Relaxed structures from a DFT study of these cases:
- the etch step (*Si)2GeH2 + H(g) → (*Si)GeH3 + *Si• (H• breaking the Ge-Si back bond, from the Ge side; once the site has reacted with 1 H2) on Si0.5Ge0.5(100)-(2×1), with one H on each dimer atom
- the etch step H(g) → H (on its neighbour Si), with the surface's Ge-Si parted (the first reaction of H• near the Ge-Si back bond of (*Si)2GeH2; once the site has reacted with 1 H2) on Si0.5Ge0.5(100)-(2×1), with one H on each dimer atom

They can include metastable forms and reference structures, such as a clean host or a free molecule. Learned potentials proposed many of the starting structures, and made any amorphous part.

A slab (Ge28H27Si28, net moment 1 μB), relaxed in r2SCAN+rVV10 with the first 32 atoms held:
83
Lattice="11.0667 0 0 0 11.0667 0 0 0 22.5" pbc="T T F"
H 3.598 0.842 6.015
H 9.121 0.841 6.005
H 4.704 1.916 6.021
H 10.257 1.954 6.036
H 0.807 3.582 6.037
H 6.372 3.599 6.016
H 1.93 4.685 6.029
H 7.483 4.721 6.046
H 9.133 6.326 6.044
H 3.584 6.371 6
H 4.724 7.489 6.036
H 10.237 7.505 6.044
H 0.831 9.102 6.049
H 6.342 9.119 6.042
H 1.928 10.234 6.016
H 7.467 10.225 6.018
Ge 2.767 0 6.959
Ge 8.3 0 6.959
Si 0 2.767 6.959
Ge 5.533 2.767 6.959
Ge 2.767 5.533 6.959
Si 8.3 5.533 6.959
Si 0 8.3 6.959
Si 5.533 8.3 6.959
Si 1.383 1.383 8.343
Ge 6.917 1.383 8.343
Si 4.15 4.15 8.343
Ge 9.683 4.15 8.343
Si 1.383 6.917 8.343
Si 6.917 6.917 8.343
Ge 4.15 9.683 8.343
Ge 9.683 9.683 8.343
Si 2.726 2.807 9.672
Si 0.058 5.512 9.702
Ge 5.548 5.531 9.722
Si 8.257 8.306 9.689
Si 5.555 11.046 9.712
Ge 0.005 0.025 9.764
Ge 8.331 2.75 9.776
Ge 2.719 8.294 9.753
Ge 4.118 1.378 10.975
Ge 9.662 6.895 10.98
Si 1.379 4.134 11.134
Si 6.952 4.168 11.077
Si 1.339 9.669 11.131
Si 9.724 1.407 11.183
Ge 4.165 6.932 11.181
Ge 6.92 9.679 11.174
Ge 5.532 2.781 12.357
Si 8.326 5.548 12.384
Si 2.771 11.048 12.35
Si 0.04 2.745 12.545
Ge 10.963 8.267 12.479
Ge 8.36 0.042 12.607
Ge 2.759 5.516 12.589
Si 5.524 8.311 12.61
Si 1.49 1.311 13.797
Ge 9.667 4.197 13.849
Si 6.916 6.788 13.755
Si 4.091 9.779 13.834
Ge 6.831 1.451 13.919
Ge 4.237 4.095 13.936
Ge 1.321 6.96 13.952
Si 9.75 9.705 13.969
Si 4.998 0.472 15.101
Ge 3.273 2.197 15.13
Si 6.084 5.081 15.114
Ge 2.278 8.886 15.122
Si 0.555 10.634 15.051
Ge 7.787 3.321 15.157
Si 0.006 5.49 15.274
H 6.85 9.172 15.425
Ge 8.331 9.144 15.812
H 0.913 4.548 15.991
H 10.271 6.214 16.297
H 0.222 11.046 16.448
H 5.342 0.077 16.497
H 5.725 5.505 16.498
H 2.835 2.529 16.564
H 8.186 2.97 16.6
H 8.618 7.846 16.558
H 2.675 8.565 16.572
H 8.539 10.316 16.786

A slab (Ge28H27Si28, net moment 1 μB), relaxed in r2SCAN+rVV10 with the first 32 atoms held:
83
Lattice="11.0667 0 0 0 11.0667 0 0 0 25" pbc="T T F"
H 3.598 0.842 6.015
H 9.121 0.841 6.005
H 4.704 1.916 6.021
H 10.257 1.954 6.036
H 0.807 3.582 6.037
H 6.372 3.599 6.016
H 1.93 4.685 6.029
H 7.483 4.721 6.046
H 9.133 6.326 6.044
H 3.584 6.371 6
H 4.724 7.489 6.036
H 10.237 7.505 6.044
H 0.831 9.102 6.049
H 6.342 9.119 6.042
H 1.928 10.234 6.016
H 7.467 10.225 6.018
Ge 2.767 0 6.959
Ge 8.3 0 6.959
Si 0 2.767 6.959
Ge 5.533 2.767 6.959
Ge 2.767 5.533 6.959
Si 8.3 5.533 6.959
Si 0 8.3 6.959
Si 5.533 8.3 6.959
Si 1.383 1.383 8.343
Ge 6.917 1.383 8.343
Si 4.15 4.15 8.343
Ge 9.683 4.15 8.343
Si 1.383 6.917 8.343
Si 6.917 6.917 8.343
Ge 4.15 9.683 8.343
Ge 9.683 9.683 8.343
Si 2.726 2.807 9.672
Si 0.057 5.513 9.702
Ge 5.548 5.531 9.722
Si 8.257 8.306 9.689
Si 5.556 11.045 9.712
Ge 0.006 0.024 9.764
Ge 8.33 2.75 9.775
Ge 2.719 8.293 9.753
Ge 4.118 1.378 10.975
Ge 9.663 6.896 10.98
Si 1.38 4.134 11.134
Si 6.952 4.167 11.077
Si 1.339 9.667 11.132
Si 9.724 1.407 11.182
Ge 4.166 6.932 11.181
Ge 6.919 9.678 11.173
Si 2.772 11.047 12.35
Ge 5.532 2.781 12.357
Si 8.327 5.548 12.382
Si 0.041 2.745 12.543
Ge 10.961 8.268 12.482
Ge 8.359 0.043 12.605
Ge 2.76 5.516 12.589
Si 5.526 8.309 12.611
Si 1.491 1.312 13.796
Ge 9.669 4.197 13.848
Si 6.919 6.788 13.755
Si 4.092 9.778 13.834
Ge 6.831 1.451 13.919
Ge 4.238 4.095 13.937
Ge 1.322 6.959 13.952
Si 9.748 9.71 13.971
Si 4.999 0.471 15.101
Ge 3.273 2.197 15.131
Si 6.086 5.082 15.113
Ge 2.278 8.886 15.122
Si 0.555 10.636 15.051
Ge 7.79 3.322 15.156
Si 0.003 5.49 15.274
H 6.861 9.135 15.464
Ge 8.348 9.142 15.826
H 0.906 4.549 15.998
H 10.263 6.218 16.289
H 0.226 11.048 16.448
H 5.345 0.075 16.497
H 5.728 5.506 16.498
H 2.834 2.526 16.566
H 8.189 2.97 16.598
H 8.682 7.853 16.566
H 2.675 8.566 16.572
H 8.548 10.32 16.795

A slab (Ge28H27Si28, net moment 1 μB), relaxed in r2SCAN+rVV10 with the first 32 atoms held:
83
Lattice="11.0667 0 0 0 11.0667 0 0 0 25" pbc="T T F"
H 3.598 0.842 6.015
H 9.121 0.841 6.005
H 4.704 1.916 6.021
H 10.257 1.954 6.036
H 0.807 3.582 6.037
H 6.372 3.599 6.016
H 1.93 4.685 6.029
H 7.483 4.721 6.046
H 9.133 6.326 6.044
H 3.584 6.371 6
H 4.724 7.489 6.036
H 10.237 7.505 6.044
H 0.831 9.102 6.049
H 6.342 9.119 6.042
H 1.928 10.234 6.016
H 7.467 10.225 6.018
Ge 2.767 0 6.959
Ge 8.3 0 6.959
Si 0 2.767 6.959
Ge 5.533 2.767 6.959
Ge 2.767 5.533 6.959
Si 8.3 5.533 6.959
Si 0 8.3 6.959
Si 5.533 8.3 6.959
Si 1.383 1.383 8.343
Ge 6.917 1.383 8.343
Si 4.15 4.15 8.343
Ge 9.683 4.15 8.343
Si 1.383 6.917 8.343
Si 6.917 6.917 8.343
Ge 4.15 9.683 8.343
Ge 9.683 9.683 8.343
Si 2.724 2.805 9.672
Si 0.05 5.506 9.703
Ge 5.553 5.527 9.726
Ge 2.742 8.282 9.73
Si 8.255 8.303 9.69
Si 5.552 11.04 9.712
Ge 0 0.031 9.76
Ge 8.318 2.775 9.8
Ge 4.121 1.38 10.973
Ge 9.666 6.898 10.984
Si 1.363 4.119 11.133
Si 6.964 4.22 11.135
Si 1.387 9.681 11.074
Si 9.706 1.396 11.192
Ge 4.153 6.913 11.173
Ge 6.896 9.654 11.174
Ge 5.542 2.769 12.353
Ge 11.041 8.276 12.395
Si 2.763 11.054 12.35
Si 8.334 5.626 12.474
Ge 8.338 0.004 12.606
Si 0.019 2.734 12.554
Ge 2.748 5.493 12.578
Si 5.488 8.286 12.611
Si 1.449 1.279 13.81
Si 9.821 9.669 13.846
Si 4.069 9.769 13.827
Ge 6.824 1.424 13.922
Ge 4.202 4.045 13.916
Ge 9.663 4.197 13.873
Si 6.897 6.874 13.906
Ge 1.322 6.953 13.927
Si 4.982 0.452 15.099
Ge 3.244 2.166 15.129
Si 6.023 5.025 15.089
Ge 2.267 8.866 15.123
Si 0.516 10.583 15.072
Ge 7.768 3.305 15.15
Si 0.005 5.507 15.275
H 7.487 9.758 15.449
Ge 7.429 8.265 15.787
H 0.922 4.594 16.015
H 10.266 6.258 16.275
H 5.32 0.049 16.495
H 5.678 5.41 16.489
H 0.158 11.004 16.458
H 2.828 2.519 16.564
H 8.152 2.966 16.6
H 8.667 7.887 16.592
H 2.678 8.532 16.566
H 6.194 8.083 16.688

A slab (Ge28H27Si28, net moment 1 μB), relaxed in r2SCAN+rVV10 with the first 32 atoms held:
83
Lattice="11.0667 0 0 0 11.0667 0 0 0 25" pbc="T T F"
H 3.598 0.842 6.015
H 9.121 0.841 6.005
H 4.704 1.916 6.021
H 10.257 1.954 6.036
H 0.807 3.582 6.037
H 6.372 3.599 6.016
H 1.93 4.685 6.029
H 7.483 4.721 6.046
H 9.133 6.326 6.044
H 3.584 6.371 6
H 4.724 7.489 6.036
H 10.237 7.505 6.044
H 0.831 9.102 6.049
H 6.342 9.119 6.042
H 1.928 10.234 6.016
H 7.467 10.225 6.018
Ge 2.767 0 6.959
Ge 8.3 0 6.959
Si 0 2.767 6.959
Ge 5.533 2.767 6.959
Ge 2.767 5.533 6.959
Si 8.3 5.533 6.959
Si 0 8.3 6.959
Si 5.533 8.3 6.959
Si 1.383 1.383 8.343
Ge 6.917 1.383 8.343
Si 4.15 4.15 8.343
Ge 9.683 4.15 8.343
Si 1.383 6.917 8.343
Si 6.917 6.917 8.343
Ge 4.15 9.683 8.343
Ge 9.683 9.683 8.343
Si 2.726 2.808 9.672
Si 0.057 5.513 9.703
Ge 5.549 5.531 9.722
Si 8.258 8.307 9.689
Si 5.556 11.046 9.712
Ge 0.006 0.024 9.764
Ge 8.33 2.748 9.775
Ge 2.719 8.293 9.752
Ge 4.119 1.379 10.975
Ge 9.664 6.897 10.981
Si 1.379 4.135 11.134
Si 6.955 4.168 11.078
Si 1.34 9.668 11.131
Si 9.723 1.406 11.184
Ge 4.165 6.932 11.18
Ge 6.92 9.678 11.174
Si 2.773 11.047 12.349
Ge 5.533 2.782 12.359
Si 8.328 5.549 12.382
Si 0.04 2.746 12.543
Ge 10.963 8.269 12.482
Ge 8.359 0.042 12.609
Ge 2.76 5.517 12.589
Si 5.524 8.311 12.61
Si 1.491 1.312 13.794
Ge 9.668 4.197 13.849
Si 6.913 6.786 13.75
Si 4.091 9.778 13.834
Ge 6.831 1.451 13.921
Ge 4.236 4.093 13.939
Ge 1.322 6.96 13.953
Si 9.749 9.708 13.973
Si 0.555 10.639 15.05
Si 4.998 0.47 15.102
Ge 3.271 2.196 15.13
Si 6.082 5.082 15.111
Ge 2.277 8.887 15.123
Ge 7.787 3.324 15.156
Si 0.016 5.48 15.273
H 6.873 9.161 15.482
Ge 8.363 9.101 15.828
H 0.931 4.528 15.969
H 10.293 6.191 16.313
H 0.229 11.055 16.447
H 5.341 0.074 16.499
H 5.727 5.511 16.495
H 8.658 7.768 16.505
H 2.832 2.524 16.565
H 8.187 2.974 16.599
H 2.674 8.569 16.573
H 8.612 10.221 16.852

A slab (Ge28H27Si28, net moment 1 μB), relaxed in r2SCAN+rVV10 with the first 32 atoms held:
83
Lattice="11.0667 0 0 0 11.0667 0 0 0 25" pbc="T T F"
H 3.598 0.842 6.015
H 9.121 0.841 6.006
H 4.704 1.916 6.021
H 10.257 1.954 6.036
H 0.807 3.582 6.037
H 6.372 3.599 6.017
H 1.93 4.685 6.029
H 7.483 4.721 6.046
H 9.133 6.326 6.044
H 3.584 6.371 6
H 4.724 7.488 6.036
H 10.237 7.505 6.044
H 0.831 9.102 6.049
H 6.342 9.119 6.042
H 1.928 10.234 6.017
H 7.467 10.225 6.018
Ge 2.767 0 6.959
Ge 8.3 0 6.959
Si 0 2.767 6.959
Ge 5.533 2.767 6.959
Ge 2.767 5.533 6.959
Si 8.3 5.533 6.959
Si 0 8.3 6.959
Si 5.533 8.3 6.959
Si 1.383 1.383 8.343
Ge 6.917 1.383 8.343
Si 4.15 4.15 8.343
Ge 9.683 4.15 8.343
Si 1.383 6.917 8.343
Si 6.917 6.917 8.343
Ge 4.15 9.683 8.343
Ge 9.683 9.683 8.343
Si 2.726 2.807 9.672
Si 0.057 5.513 9.702
Ge 5.549 5.531 9.722
Si 8.257 8.307 9.69
Si 5.556 11.045 9.712
Ge 0.005 0.024 9.765
Ge 8.33 2.748 9.776
Ge 2.719 8.293 9.753
Ge 4.119 1.379 10.975
Ge 9.663 6.897 10.981
Si 1.379 4.135 11.134
Si 6.954 4.168 11.078
Si 1.34 9.667 11.131
Si 9.723 1.405 11.184
Ge 4.165 6.932 11.18
Ge 6.919 9.679 11.174
Si 2.773 11.047 12.348
Ge 5.533 2.781 12.358
Si 8.326 5.55 12.382
Si 0.039 2.746 12.543
Ge 10.962 8.269 12.482
Ge 8.358 0.041 12.609
Ge 2.76 5.517 12.589
Si 5.524 8.31 12.61
Si 1.491 1.312 13.793
Ge 9.668 4.198 13.848
Si 6.917 6.79 13.753
Si 4.091 9.779 13.833
Ge 6.83 1.451 13.921
Ge 4.237 4.094 13.937
Ge 1.322 6.96 13.952
Si 9.748 9.707 13.973
Si 0.555 10.639 15.049
Si 4.998 0.471 15.101
Ge 3.272 2.197 15.129
Si 6.083 5.083 15.11
Ge 2.277 8.888 15.121
Ge 7.788 3.324 15.155
Si 0.015 5.48 15.272
H 6.873 9.167 15.485
Ge 8.363 9.108 15.831
H 0.93 4.53 15.969
H 10.291 6.193 16.311
H 0.229 11.054 16.446
H 5.341 0.075 16.498
H 5.727 5.509 16.495
H 8.66 7.776 16.511
H 2.832 2.526 16.563
H 8.188 2.973 16.598
H 2.674 8.569 16.571
H 8.614 10.23 16.853

A slab (Ge28H27Si28, net moment 1 μB), relaxed in r2SCAN+rVV10 with the first 32 atoms held:
83
Lattice="11.0667 0 0 0 11.0667 0 0 0 25" pbc="T T F"
H 3.598 0.842 6.015
H 9.121 0.841 6.005
H 4.704 1.916 6.021
H 10.257 1.954 6.036
H 0.807 3.582 6.037
H 6.372 3.599 6.016
H 1.93 4.685 6.029
H 7.483 4.721 6.046
H 9.133 6.326 6.044
H 3.584 6.371 6
H 4.724 7.489 6.036
H 10.237 7.505 6.044
H 0.831 9.102 6.049
H 6.342 9.119 6.042
H 1.928 10.234 6.016
H 7.467 10.225 6.018
Ge 2.767 0 6.959
Ge 8.3 0 6.959
Si 0 2.767 6.959
Ge 5.533 2.767 6.959
Ge 2.767 5.533 6.959
Si 8.3 5.533 6.959
Si 0 8.3 6.959
Si 5.533 8.3 6.959
Si 1.383 1.383 8.343
Ge 6.917 1.383 8.343
Si 4.15 4.15 8.343
Ge 9.683 4.15 8.343
Si 1.383 6.917 8.343
Si 6.917 6.917 8.343
Ge 4.15 9.683 8.343
Ge 9.683 9.683 8.343
Si 2.726 2.807 9.672
Si 0.057 5.513 9.703
Ge 5.548 5.531 9.722
Si 8.257 8.306 9.689
Si 5.556 11.045 9.712
Ge 0.005 0.025 9.764
Ge 8.33 2.749 9.775
Ge 2.719 8.293 9.753
Ge 4.118 1.378 10.975
Ge 9.662 6.896 10.981
Si 1.379 4.134 11.134
Si 6.953 4.167 11.077
Si 1.339 9.668 11.131
Si 9.724 1.407 11.184
Ge 4.165 6.932 11.181
Ge 6.92 9.678 11.173
Si 2.772 11.047 12.349
Ge 5.532 2.781 12.357
Si 8.326 5.548 12.383
Si 0.04 2.745 12.544
Ge 10.962 8.268 12.481
Ge 8.359 0.042 12.607
Ge 2.76 5.516 12.589
Si 5.524 8.31 12.61
Si 1.491 1.312 13.796
Ge 9.668 4.197 13.849
Si 6.916 6.788 13.754
Si 4.091 9.779 13.834
Ge 6.831 1.451 13.92
Ge 4.237 4.094 13.937
Ge 1.322 6.959 13.952
Si 9.749 9.707 13.972
Si 4.998 0.472 15.101
Ge 3.272 2.198 15.129
Si 6.083 5.081 15.112
Ge 2.278 8.886 15.122
Si 0.556 10.637 15.051
Ge 7.788 3.322 15.157
Si 0.004 5.491 15.274
H 6.858 9.169 15.453
Ge 8.343 9.133 15.823
H 0.909 4.549 15.996
H 10.267 6.217 16.293
H 0.228 11.05 16.448
H 5.341 0.078 16.498
H 5.725 5.506 16.497
H 8.64 7.826 16.548
H 2.834 2.528 16.564
H 8.186 2.97 16.6
H 2.674 8.567 16.572
H 8.565 10.29 16.812

A slab (Ge28H27Si28, net moment 1 μB), relaxed in r2SCAN+rVV10 with the first 32 atoms held:
83
Lattice="11.0667 0 0 0 11.0667 0 0 0 25" pbc="T T F"
H 3.598 0.842 6.015
H 9.121 0.841 6.005
H 4.704 1.916 6.021
H 10.257 1.954 6.036
H 0.807 3.582 6.037
H 6.372 3.599 6.016
H 1.93 4.685 6.029
H 7.483 4.721 6.046
H 9.133 6.326 6.044
H 3.584 6.371 6
H 4.724 7.489 6.036
H 10.237 7.505 6.044
H 0.831 9.102 6.049
H 6.342 9.119 6.042
H 1.928 10.234 6.016
H 7.467 10.225 6.018
Ge 2.767 0 6.959
Ge 8.3 0 6.959
Si 0 2.767 6.959
Ge 5.533 2.767 6.959
Ge 2.767 5.533 6.959
Si 8.3 5.533 6.959
Si 0 8.3 6.959
Si 5.533 8.3 6.959
Si 1.383 1.383 8.343
Ge 6.917 1.383 8.343
Si 4.15 4.15 8.343
Ge 9.683 4.15 8.343
Si 1.383 6.917 8.343
Si 6.917 6.917 8.343
Ge 4.15 9.683 8.343
Ge 9.683 9.683 8.343
Si 2.726 2.807 9.672
Si 0.057 5.513 9.702
Ge 5.549 5.531 9.722
Si 8.257 8.307 9.689
Si 5.556 11.046 9.712
Ge 0.005 0.024 9.764
Ge 8.33 2.749 9.775
Ge 2.719 8.293 9.752
Ge 4.119 1.379 10.975
Ge 9.664 6.897 10.981
Si 1.379 4.135 11.134
Si 6.954 4.168 11.078
Si 1.34 9.668 11.131
Si 9.724 1.406 11.183
Ge 4.165 6.932 11.18
Ge 6.919 9.679 11.173
Si 2.772 11.047 12.349
Ge 5.533 2.782 12.358
Si 8.328 5.549 12.382
Si 0.04 2.746 12.543
Ge 10.963 8.269 12.482
Ge 8.359 0.042 12.608
Ge 2.76 5.517 12.589
Si 5.524 8.31 12.61
Si 1.491 1.312 13.794
Ge 9.668 4.198 13.849
Si 6.914 6.786 13.752
Si 4.091 9.778 13.834
Ge 6.83 1.451 13.921
Ge 4.236 4.094 13.939
Ge 1.322 6.96 13.953
Si 9.749 9.709 13.973
Si 4.998 0.47 15.102
Ge 3.272 2.196 15.13
Si 6.083 5.081 15.111
Ge 2.277 8.887 15.122
Si 0.555 10.639 15.05
Ge 7.788 3.323 15.156
Si 0.015 5.48 15.274
H 6.871 9.153 15.482
Ge 8.361 9.113 15.83
H 0.929 4.53 15.971
H 10.29 6.193 16.311
H 0.229 11.054 16.447
H 5.342 0.074 16.498
H 5.728 5.509 16.496
H 8.671 7.793 16.525
H 2.832 2.525 16.565
H 8.188 2.973 16.599
H 2.674 8.569 16.573
H 8.598 10.249 16.839
